Relaxed structures from a DFT study of these cases:
- an O vacancy with 2 La in place of 2 Hf beside it near the interface of amorphous HfO2 on amorphous InGaZnO4
- an O vacancy near the interface of amorphous HfO2 on amorphous InGaZnO4

They can include metastable forms and reference structures, such as a clean host or a free molecule. Learned potentials proposed many of the starting structures, and made any amorphous part.

A periodic cell (Ga20Hf38In20La2O159Zn20, charge +2), relaxed in r2SCAN:
259
Lattice="11 0 0 0 11 0 0 0 26.3517" pbc="T T T"
O 7.847 1.078 0.087
O 6.009 8.439 0.193
In 1.681 9.342 0.283
O 4.323 5.711 0.437
O 5.167 0.1 0.457
Ga 0.781 4.368 0.738
O 10.215 5.565 0.706
O 3.39 8.282 0.68
Zn 5.175 2.042 1.02
In 9.483 2.176 0.962
O 0.159 7.911 1.123
O 7.614 9.834 1.573
O 7.101 5.441 1.682
Zn 6.862 7.472 1.686
In 4.804 9.583 1.838
In 1.793 1.072 1.906
In 9.637 9.485 1.913
O 0.66 10.286 1.873
O 0.64 2.849 1.972
O 1.732 5.395 2.009
Ga 8.935 5.521 2.149
Zn 7.231 0.629 2.153
O 3.574 2.189 2.183
In 3.59 6.574 2.219
O 6.577 2.444 2.314
O 8.696 7.441 2.305
O 9.166 3.705 2.621
Ga 0.621 6.834 2.569
O 9.192 0.927 2.75
O 3.154 10.528 2.738
Zn 2.903 3.802 2.924
O 5.244 7.756 2.855
Zn 6.168 4.196 2.952
O 1.983 7.867 3.148
O 5.773 10.87 3.4
O 4.466 4.874 3.465
O 10.38 5.94 3.615
Ga 1.67 9.667 3.572
Zn 4.176 0.996 3.712
In 0.007 3.843 3.807
Zn 8.188 2.437 3.898
O 10.202 9.2 3.968
O 1.156 0.585 4.11
O 7.479 5.908 4.542
In 10.139 0.271 4.646
O 1.896 3.942 4.586
In 8.974 7.518 4.572
In 5.61 7.061 4.824
Ga 6.722 10.268 4.836
O 6.726 3.137 5.005
O 3.505 6.626 5.018
O 7.137 8.535 4.993
O 10.043 2.61 5.169
O 8.121 0.462 5.292
O 2.315 9.507 5.333
O 3.679 1.813 5.41
In 3.53 4.609 5.663
Ga 7.138 4.69 5.878
In 2.016 0.53 6.094
Zn 5.436 1.988 6.074
Ga 2.879 7.944 6.08
O 5.796 10.945 6.281
O 5.479 5.369 6.396
O 10.966 10.573 6.521
O 9.703 7.406 6.573
O 4.661 8.25 6.741
Ga 10.508 3.02 6.926
Zn 0.153 8.668 6.903
Ga 7.766 0.763 7.113
O 8.303 4.701 7.285
O 1.655 7.43 7.321
O 10.995 4.731 7.414
Ga 4.769 9.951 7.447
O 0.91 1.843 7.478
O 6.511 2.029 7.681
Ga 9.604 5.975 7.698
O 9.198 1.97 7.762
O 3.056 4.309 7.757
Zn 5.407 6.758 7.82
O 3.053 10.594 7.765
Zn 1.627 5.655 8.124
O 8.472 10.454 8.194
In 10.422 0.312 8.477
Zn 2.184 2.652 8.607
O 7.123 7.018 8.697
In 7.762 3.341 8.847
O 0.439 9.387 8.913
O 5.759 10.159 8.945
O 4.011 2.308 9.212
In 7.502 8.951 9.243
Zn 5.599 1.132 9.344
O 4.364 6.169 9.335
Ga 2.254 9.815 9.258
Ga 4.346 4.23 9.36
O 10.002 6.569 9.497
O 6.171 4.358 9.849
O 3.553 8.692 9.893
O 9.388 3.777 10.046
O 1.8 5.789 10.106
Ga 10.73 8.179 10.179
O 7.092 2 10.353
O 2.029 0.109 10.506
O 1.33 2.728 10.455
O 10.061 0.695 10.567
In 6.235 6.379 10.601
Ga 3.089 7.037 10.597
O 9.117 8.962 10.686
Ga 9.554 5.393 10.901
O 6.344 8.495 11.028
Ga 4.821 9.614 11.044
O 5.056 0.418 11.134
O 3.594 3.959 11.127
In 3.336 1.624 11.218
In 8.076 0.6 11.349
Ga 1.69 4.343 11.251
O 1.194 8.084 11.287
In 10.377 2.576 11.539
Zn 0.58 10.883 11.653
O 7.893 5.497 11.758
Zn 6.994 3.468 11.864
O 10.917 4.646 11.977
O 4.38 6.485 11.955
O 8.472 2.276 12.735
O 4.064 9.125 12.659
Ga 3.987 4.836 12.792
In 8.702 8.775 12.758
O 10.764 9.667 12.938
O 0.525 1.557 13.082
O 5.553 3.866 13.111
O 9.977 7.053 13.135
Ga 0.719 8.033 13.118
O 7.946 10.682 13.129
O 3.247 0.913 13.233
O 2.271 3.851 13.223
Zn 5.36 7.895 13.321
Zn 8.118 6.185 13.655
O 1.766 6.628 13.685
O 7.184 7.83 13.706
Zn 3.473 10.141 14.136
Zn 10.945 0.033 14.235
Hf 2.236 2.134 14.355
La 0.23 4.971 14.364
Hf 8.089 1.101 14.639
O 4.106 5.566 14.596
O 1.785 8.926 14.816
O 7.238 5.196 14.965
Hf 5.512 4.247 15.143
O 4.663 8.123 15.229
O 6.653 2.469 15.346
Hf 2.897 7.135 15.321
O 9.48 2.542 15.386
O 9.542 0.07 15.54
O 3.924 2.721 15.522
O 1.262 0.479 15.65
O 6.695 10.923 15.748
O 1.063 3.022 15.805
O 4.123 10.654 15.928
O 10.051 5.914 16.095
O 1.798 5.557 16.183
Hf 5.239 1.27 16.304
La 8.414 4.126 16.603
Hf 5.679 9.205 16.586
Hf 10.712 1.568 16.739
Hf 1.221 9.708 16.791
O 7.415 8.239 16.886
O 10.681 8.334 17.124
O 2.318 7.958 17.186
O 5.848 4.627 17.276
Hf 1.968 3.742 17.533
Hf 0.405 6.44 17.465
O 10.975 4.286 17.83
O 4.968 7.619 17.892
O 10.6 10.782 17.87
Hf 8.934 9.02 17.992
O 5.925 1.71 18.072
O 2.408 10.417 18.218
O 1.17 1.995 18.307
O 9.426 2.227 18.27
Hf 6.566 6.439 18.316
O 3.515 2.76 18.396
O 5.193 10.065 18.503
O 7.993 10.68 18.574
O 8.184 4.893 18.737
O 2.139 5.424 18.727
Hf 3.498 8.679 19.007
Hf 5.287 3.467 19.133
O 8.076 7.544 19.182
O 10.525 6.231 19.378
Hf 9.869 4.05 19.489
Hf 9.592 0.637 19.604
Hf 2.607 1.036 19.561
O 1.616 8.021 19.734
Hf 6.272 0.346 19.768
O 5.637 5.596 19.781
O 9.976 9.103 19.939
O 6.854 2.662 20.179
O 4.556 1.369 20.332
Hf 1.342 5.999 20.452
O 0.453 0.404 20.567
O 2.919 10.136 20.607
O 4.194 7.795 20.696
O 9.632 2.427 20.814
O 0.488 4.181 20.809
Hf 9.331 7.324 20.81
O 4.315 3.904 20.868
O 8.084 0.317 20.967
Hf 0.857 9.378 21.068
O 8.778 5.195 21.166
O 2.271 2.129 21.309
O 5.942 10.062 21.458
Hf 4.604 5.842 21.659
Hf 7.425 3.565 21.819
O 0.181 7.29 21.773
Hf 0.387 2.32 21.877
O 7.806 7.989 21.884
O 2.532 6.083 22.037
Hf 4.082 2.409 22.328
O 6.484 5.282 22.326
Hf 4.141 9.337 22.258
Hf 7.803 9.967 22.465
O 9.074 5.677 22.559
O 2.071 8.877 22.64
O 9.965 9.63 22.565
O 3.995 0.323 22.852
O 6.125 2.477 22.909
O 5.055 7.454 23.096
O 4.085 4.366 23.242
O 0.584 0.837 23.432
O 8.634 3.045 23.353
Hf 7.138 6.848 23.517
Hf 1.512 7.124 23.503
O 0.372 3.412 23.554
O 8.492 0.235 24.042
O 7.15 8.855 24.155
O 3.216 2.189 24.321
Hf 10.343 10.472 24.386
Hf 9.686 4.429 24.485
O 0.091 6.068 24.535
O 3.965 9.326 24.515
O 6.095 0.371 24.569
Hf 7.266 2.064 24.673
O 2.916 6.418 24.726
Hf 4.093 0.298 24.889
O 5.903 5.963 24.934
O 8.568 6.319 24.919
O 0.581 8.665 24.902
Hf 1.164 2.066 25.011
Hf 3.888 4.383 25.201
Hf 4.549 7.477 25.356
O 5.5 3.108 25.735
O 8.193 3.652 25.736
Hf 10.122 7.314 25.815
O 10.759 0.803 25.933
O 10.685 3.312 25.92
O 9.231 9.239 25.881
Hf 7.199 10.075 25.852
O 2.163 3.73 26.026
O 2.337 0.405 26.116
Zn 6.687 4.797 26.281

A periodic cell (Ga20Hf38In20La2O159Zn20, charge -2), relaxed in r2SCAN:
259
Lattice="11 0 0 0 11 0 0 0 26.3517" pbc="T T T"
O 7.892 1.086 0.062
O 6.046 8.424 0.114
In 1.734 9.328 0.223
O 5.205 0.098 0.47
O 4.362 5.735 0.481
Ga 0.869 4.362 0.715
O 3.427 8.276 0.705
In 9.559 2.171 0.901
O 10.387 5.622 0.922
Zn 5.252 2.041 0.995
O 0.205 7.989 1.121
O 7.621 9.797 1.546
Zn 6.98 7.483 1.564
O 7.176 5.416 1.704
In 4.854 9.568 1.815
In 9.693 9.587 1.844
O 0.745 10.309 1.829
In 1.881 1.051 1.896
O 0.748 2.849 1.974
O 1.837 5.369 1.997
Zn 7.279 0.616 2.066
O 3.662 2.15 2.175
Ga 8.983 5.52 2.249
O 6.642 2.423 2.345
In 3.631 6.606 2.269
O 8.783 7.466 2.29
Ga 0.628 6.767 2.451
O 9.28 0.849 2.626
O 9.226 3.665 2.633
O 5.378 7.751 2.78
O 3.199 10.442 2.81
Zn 2.937 3.766 2.868
Zn 6.203 4.197 2.926
O 1.954 7.824 3.129
O 4.499 4.836 3.446
O 5.835 10.864 3.37
Ga 1.599 9.62 3.541
O 10.45 5.936 3.646
Zn 4.223 0.933 3.694
In 0.099 3.854 3.785
Zn 8.165 2.451 3.856
O 10.34 9.297 3.897
O 1.224 0.631 4.066
O 7.675 5.993 4.503
In 9.131 7.614 4.499
In 10.194 0.378 4.574
O 1.986 3.988 4.561
In 5.807 7.204 4.75
Ga 6.832 10.386 4.808
O 3.678 6.792 4.852
O 6.746 3.29 4.966
O 7.312 8.668 4.962
O 8.157 0.689 5.18
O 10.161 2.627 5.155
O 3.726 1.739 5.36
O 2.079 9.431 5.381
In 3.66 4.779 5.518
Ga 7.26 4.806 5.854
Zn 5.414 2.155 6.038
Ga 2.991 7.98 6.03
In 2.029 0.593 6.057
O 5.934 0.084 6.264
O 5.638 5.606 6.267
O 9.912 7.5 6.443
O 10.965 10.706 6.44
O 4.76 8.433 6.616
Zn 0.398 8.762 6.741
Ga 10.623 3.024 6.909
Ga 7.74 0.961 7.048
O 0.072 4.746 7.333
O 8.342 4.85 7.333
O 1.827 7.374 7.289
Ga 4.856 10.101 7.404
O 1.001 1.893 7.52
O 3.292 4.443 7.518
Ga 9.75 6.065 7.538
O 6.49 2.247 7.621
O 9.204 2.12 7.73
Zn 5.533 6.942 7.693
O 3.117 10.649 7.661
O 8.459 10.533 7.949
Zn 1.743 5.56 8.021
In 10.397 0.317 8.385
O 7.183 7.243 8.625
O 0.58 9.452 8.747
In 7.797 3.436 8.894
O 5.771 10.368 8.937
Zn 2.095 2.154 9.042
O 4.496 6.391 9.19
In 7.553 9.17 9.197
Ga 2.35 9.918 9.245
Ga 4.166 4.471 9.257
O 10.181 6.603 9.277
Zn 5.495 1.304 9.365
O 3.969 2.584 9.416
O 6.069 4.431 9.933
O 3.682 8.864 9.939
O 2.359 5.37 9.967
Ga 10.852 8.237 9.987
O 2.161 0.423 10.201
O 7.15 1.886 10.188
O 10.104 0.824 10.332
In 6.317 6.543 10.492
Ga 3.15 7.093 10.452
O 9.268 9.022 10.503
O 8.927 3.867 10.583
Ga 9.599 5.537 10.742
O 1.405 2.672 10.815
O 1.42 7.944 10.919
O 6.478 8.733 11.028
Ga 4.897 9.778 11.112
O 5.039 0.599 11.226
In 8.351 0.689 11.324
Zn 0.63 0.864 11.514
In 3.406 1.81 11.501
Ga 1.641 4.336 11.508
Zn 6.636 3.266 11.604
O 8.164 6.374 11.579
O 0.096 5.338 11.716
O 3.563 3.955 11.788
O 4.544 6.737 11.785
In 8.492 8.428 12.434
O 0.784 10.217 12.605
Ga 4.347 5.221 12.796
Ga 1.193 8.452 12.797
O 4.197 9.411 12.802
O 7.68 2.031 12.852
O 8.02 10.447 12.919
In 9.393 3.33 13.034
O 6.038 4.439 13.05
O 10.41 7.892 13.133
O 10.739 1.656 13.249
O 2.824 1.143 13.376
O 1.465 3.899 13.431
O 2.228 6.953 13.375
Zn 5.456 8.22 13.501
Zn 7.492 5.712 13.577
O 7.166 7.586 13.763
Zn 10.501 10.636 13.924
La 0.221 5.874 14.064
Zn 3.18 10.361 14.134
Hf 1.512 2.219 14.42
Hf 7.454 0.731 14.56
O 4.143 5.517 14.607
O 1.827 8.868 14.873
O 5.7 2.218 15.118
Hf 3.014 7.196 15.313
O 9.106 10.695 15.283
Hf 5.43 4.188 15.412
O 4.778 8.165 15.374
O 0.76 0.307 15.511
O 8.536 2.106 15.487
O 7.07 5.218 15.505
O 6.143 10.768 15.774
O 3.019 2.716 15.853
O 0.293 2.766 16.006
O 1.797 5.697 16.002
O 10.193 6.204 16.103
O 3.413 10.73 16.06
La 9.042 4.234 16.286
Hf 10.079 1.111 16.461
Hf 4.56 1.261 16.54
Hf 5.844 9.027 16.838
Hf 1.355 9.753 16.755
O 7.513 8.029 17.001
O 2.468 7.941 17.227
O 10.872 8.345 17.282
O 5.333 4.322 17.381
Hf 1.813 3.397 17.512
Hf 0.622 6.448 17.496
O 10.995 4.386 17.788
O 10.502 10.674 17.838
O 5.061 7.454 18.009
O 5.89 1.501 18.07
O 9.395 2.092 18.182
Hf 9.062 8.762 18.185
O 3.504 2.272 18.28
O 8.158 4.693 18.253
Hf 6.711 6.168 18.276
O 2.306 10.331 18.393
O 5.124 9.961 18.578
O 7.993 10.439 18.559
O 2.204 5.149 18.684
O 1.086 2.05 18.772
Hf 3.528 8.55 19.059
Hf 5.207 3.239 19.172
O 8.096 7.25 19.294
Hf 9.854 3.875 19.372
O 10.589 6.146 19.41
Hf 9.664 0.534 19.564
Hf 2.575 0.891 19.702
Hf 6.317 0.282 19.76
O 5.796 5.338 19.807
O 1.666 7.81 19.761
O 9.984 8.899 20.029
O 6.849 2.549 20.178
O 4.577 1.307 20.409
Hf 1.4 5.786 20.418
O 0.463 0.208 20.632
O 9.691 2.257 20.717
O 8.718 4.841 20.725
O 4.265 7.648 20.731
O 2.971 9.967 20.677
O 4.17 3.839 20.839
O 0.444 4.06 20.821
O 8.134 0.204 20.908
Hf 9.276 6.784 20.985
Hf 0.79 9.168 21.082
O 2.275 1.997 21.447
O 5.987 9.973 21.479
Hf 4.666 5.754 21.637
Hf 7.489 3.6 21.738
O 0.169 7.071 21.831
Hf 0.373 2.232 21.858
O 7.864 7.877 21.907
O 2.556 5.968 22.041
Hf 4.124 2.357 22.349
Hf 4.173 9.249 22.285
O 6.512 5.258 22.351
Hf 7.894 9.832 22.391
O 10.065 9.57 22.601
O 2.082 8.726 22.656
O 4.038 0.248 22.872
O 6.158 2.448 22.905
O 8.964 5.783 23.007
O 8.721 2.937 23.209
O 5.08 7.431 23.157
O 4.149 4.31 23.251
O 0.614 0.822 23.469
O 0.406 3.391 23.533
Hf 1.517 7 23.488
Hf 7.234 6.789 23.63
O 8.526 0.189 24.004
O 7.266 8.835 24.141
O 3.264 2.139 24.329
Hf 9.722 4.414 24.318
Hf 10.391 10.444 24.386
O 6.127 0.341 24.577
Hf 7.336 2.012 24.56
O 3.935 9.294 24.564
O 0.089 6.03 24.654
O 2.933 6.352 24.745
Hf 4.129 0.267 24.89
O 5.862 5.854 24.924
O 0.595 8.649 24.895
Hf 1.208 2.08 25.009
Hf 4.011 4.371 25.213
O 8.398 6.469 25.405
Hf 4.549 7.431 25.357
O 8.247 3.642 25.567
O 5.579 3.092 25.748
Hf 7.256 10.06 25.808
O 10.802 0.835 25.936
O 10.74 3.369 25.93
Hf 10.128 7.293 25.89
O 9.302 9.309 25.927
O 2.26 3.703 26.027
O 2.38 0.399 26.122
Zn 6.876 4.85 26.243

A periodic cell (Ga20Hf38In20La2O159Zn20, charge -2), relaxed in r2SCAN:
259
Lattice="11 0 0 0 11 0 0 0 26.3517" pbc="T T T"
O 7.842 1.081 0.062
O 6.023 8.422 0.107
In 1.728 9.333 0.207
O 5.187 0.094 0.458
O 4.343 5.74 0.478
Ga 0.848 4.374 0.73
O 3.414 8.28 0.713
In 9.494 2.206 0.891
O 10.366 5.626 0.931
Zn 5.255 2.036 0.999
O 0.216 7.992 1.114
O 7.599 9.791 1.549
Zn 6.99 7.513 1.563
O 7.169 5.434 1.723
In 4.849 9.57 1.815
In 9.694 9.621 1.832
O 0.754 10.314 1.817
In 1.876 1.061 1.895
O 0.767 2.872 1.991
O 1.835 5.387 1.992
Zn 7.275 0.611 2.074
O 3.667 2.146 2.168
O 6.665 2.429 2.322
Ga 8.973 5.529 2.279
In 3.634 6.608 2.287
O 8.802 7.484 2.263
Ga 0.634 6.782 2.45
O 9.29 0.841 2.594
O 9.229 3.67 2.651
Zn 2.926 3.765 2.845
O 5.389 7.758 2.772
O 3.209 10.444 2.808
Zn 6.208 4.188 2.924
O 1.958 7.828 3.142
O 4.501 4.822 3.42
O 5.839 10.872 3.369
Ga 1.611 9.625 3.538
O 10.459 5.948 3.645
Zn 4.225 0.94 3.694
In 0.115 3.873 3.802
Zn 8.173 2.45 3.86
O 10.365 9.316 3.877
O 1.263 0.625 4.059
In 10.226 0.398 4.549
O 7.724 5.999 4.474
In 9.16 7.64 4.479
O 2.01 3.993 4.552
In 5.848 7.212 4.731
O 3.72 6.786 4.823
Ga 6.861 10.403 4.792
O 7.345 8.685 4.941
O 6.753 3.296 4.953
O 10.202 2.601 5.144
O 8.189 0.706 5.156
O 3.756 1.741 5.364
O 2.109 9.414 5.386
In 3.701 4.768 5.493
Ga 7.305 4.808 5.828
Ga 3.047 7.965 6.019
In 2.075 0.583 6.06
Zn 5.433 2.163 6.073
O 5.982 0.108 6.25
O 5.687 5.615 6.228
O 9.98 7.506 6.399
O 0.008 10.711 6.396
O 4.816 8.437 6.582
Zn 0.479 8.757 6.673
Ga 10.679 2.98 6.902
Ga 7.794 0.976 7.04
O 0.167 4.711 7.192
O 8.404 4.837 7.291
O 1.899 7.319 7.27
Ga 9.847 6.017 7.428
Ga 4.934 10.101 7.388
O 1.066 1.868 7.545
O 3.381 4.372 7.488
O 6.546 2.257 7.63
O 9.257 2.104 7.728
Zn 5.609 6.947 7.655
O 3.199 10.64 7.653
O 8.519 10.542 7.927
Zn 1.816 5.492 7.983
In 10.473 0.287 8.345
O 7.229 7.232 8.605
O 0.721 9.454 8.659
In 7.828 3.455 8.909
O 5.866 10.365 8.906
Zn 2.166 2.116 9.083
O 4.58 6.35 9.122
O 10.361 6.511 9.141
Ga 4.242 4.434 9.242
In 7.621 9.15 9.152
Ga 2.474 9.902 9.248
Zn 5.552 1.263 9.412
O 4.044 2.56 9.46
Ga 10.957 8.165 9.779
O 2.463 5.288 9.921
O 6.134 4.412 10.011
O 3.793 8.845 9.986
O 2.277 0.398 10.214
O 7.177 1.932 10.241
O 10.266 0.761 10.301
O 9.41 8.962 10.336
O 9.18 3.789 10.429
Ga 3.263 7.028 10.361
In 6.404 6.517 10.504
Ga 9.742 5.481 10.634
O 1.508 7.891 10.767
O 1.494 2.63 10.87
O 6.616 8.741 11.049
In 8.48 0.726 11.216
Ga 4.981 9.703 11.23
O 5.094 0.537 11.252
O 8.325 6.38 11.366
Zn 0.752 0.787 11.52
Ga 1.726 4.316 11.519
In 3.499 1.797 11.577
O 0.247 5.449 11.64
O 4.586 6.68 11.71
Zn 6.663 3.255 11.773
O 3.61 3.944 11.869
In 8.603 8.3 12.24
Ga 1.309 8.405 12.575
O 1.205 10.202 12.662
O 7.782 1.911 12.848
Ga 4.458 5.238 12.815
O 8.583 10.377 12.774
O 4.392 9.394 12.948
In 9.522 3.24 13.008
O 6.06 4.381 13.241
O 10.528 8.082 13.151
O 10.841 1.473 13.261
O 1.418 3.892 13.429
O 2.202 7.052 13.438
O 2.987 1.216 13.524
O 7.441 7.7 13.822
Zn 10.627 10.333 13.754
Zn 5.833 8.636 13.889
La 0.157 5.871 13.973
Zn 3.265 10.393 14.198
Hf 7.84 0.452 14.418
Hf 1.477 2.19 14.408
O 4.056 5.537 14.619
O 2.039 9.047 15.085
O 6.557 10.249 15.21
O 5.724 2.417 15.285
O 9.463 10.543 15.283
Hf 5.522 4.403 15.359
Hf 2.976 7.235 15.352
Zn 8.193 7.169 15.44
O 8.588 1.89 15.549
O 4.787 8.094 15.49
O 0.994 0.376 15.762
O 0.194 2.805 15.95
O 2.837 2.768 15.925
O 1.574 5.789 15.911
O 6.956 5.616 16.039
O 9.845 6.217 15.953
O 4.175 10.759 16.125
La 8.851 4.057 16.29
Hf 10.2 1.076 16.512
Hf 4.476 1.63 16.603
Hf 5.648 9.3 16.826
O 7.46 8.225 16.944
Hf 1.206 9.656 16.863
O 10.679 8.278 17.25
O 5.136 4.23 17.346
O 2.33 7.856 17.32
Hf 1.669 3.406 17.519
Hf 0.462 6.416 17.464
O 10.812 4.418 17.685
O 10.431 10.621 17.942
O 5.028 7.561 18.018
O 5.796 1.525 18.107
O 9.339 2.114 18.179
Hf 6.606 6.194 18.179
O 8.08 4.648 18.283
Hf 8.951 8.841 18.257
O 2.337 10.358 18.308
O 3.372 2.384 18.383
O 2.011 5.211 18.618
O 7.903 10.527 18.612
O 0.95 1.993 18.696
O 5.08 9.976 18.74
Hf 3.477 8.563 19.091
Hf 5.127 3.312 19.211
O 8.007 7.257 19.227
Hf 9.747 3.934 19.367
O 10.496 6.145 19.396
Hf 9.561 0.619 19.59
Hf 2.49 0.902 19.71
O 5.672 5.355 19.739
Hf 6.224 0.326 19.837
O 1.578 7.866 19.808
O 9.887 8.847 20.087
O 6.77 2.581 20.214
O 4.487 1.345 20.445
Hf 1.312 5.837 20.422
O 0.367 0.237 20.634
O 9.588 2.333 20.747
O 8.634 4.886 20.734
O 2.872 10.01 20.685
O 0.395 4.08 20.788
O 4.189 7.677 20.762
O 4.062 3.889 20.858
O 8.073 0.246 20.966
Hf 9.193 6.828 20.97
Hf 0.699 9.202 21.133
O 2.189 2.026 21.434
O 5.923 10.01 21.547
Hf 4.601 5.775 21.638
Hf 7.452 3.609 21.763
O 0.092 7.057 21.841
Hf 0.296 2.283 21.873
O 7.78 7.896 21.899
O 2.488 5.986 22.038
O 6.45 5.278 22.323
Hf 4.097 9.272 22.31
Hf 4.05 2.389 22.355
Hf 7.835 9.851 22.423
O 10.023 9.575 22.619
O 2.013 8.738 22.671
O 3.952 0.269 22.882
O 6.089 2.472 22.916
O 8.898 5.787 23.016
O 5.027 7.457 23.175
O 8.655 2.957 23.263
O 4.096 4.342 23.26
O 0.553 0.853 23.469
O 0.344 3.43 23.54
Hf 1.46 7.002 23.5
Hf 7.184 6.793 23.628
O 8.486 0.186 24.027
O 7.254 8.822 24.161
O 3.214 2.166 24.328
Hf 9.657 4.447 24.361
Hf 10.35 10.461 24.405
O 6.088 0.333 24.554
Hf 7.26 2.032 24.586
O 3.878 9.314 24.578
O 0.036 6.049 24.667
O 2.884 6.372 24.754
Hf 4.089 0.292 24.892
O 5.825 5.85 24.916
O 0.552 8.659 24.904
Hf 1.16 2.1 25.013
Hf 3.982 4.376 25.222
O 8.371 6.433 25.415
Hf 4.51 7.438 25.363
O 8.212 3.632 25.635
O 5.542 3.068 25.729
Hf 7.219 10.068 25.812
O 10.759 0.853 25.944
O 10.71 3.384 25.943
Hf 10.09 7.305 25.92
O 9.272 9.316 25.944
O 2.227 3.719 26.025
O 2.345 0.424 26.116
Zn 6.87 4.909 26.254
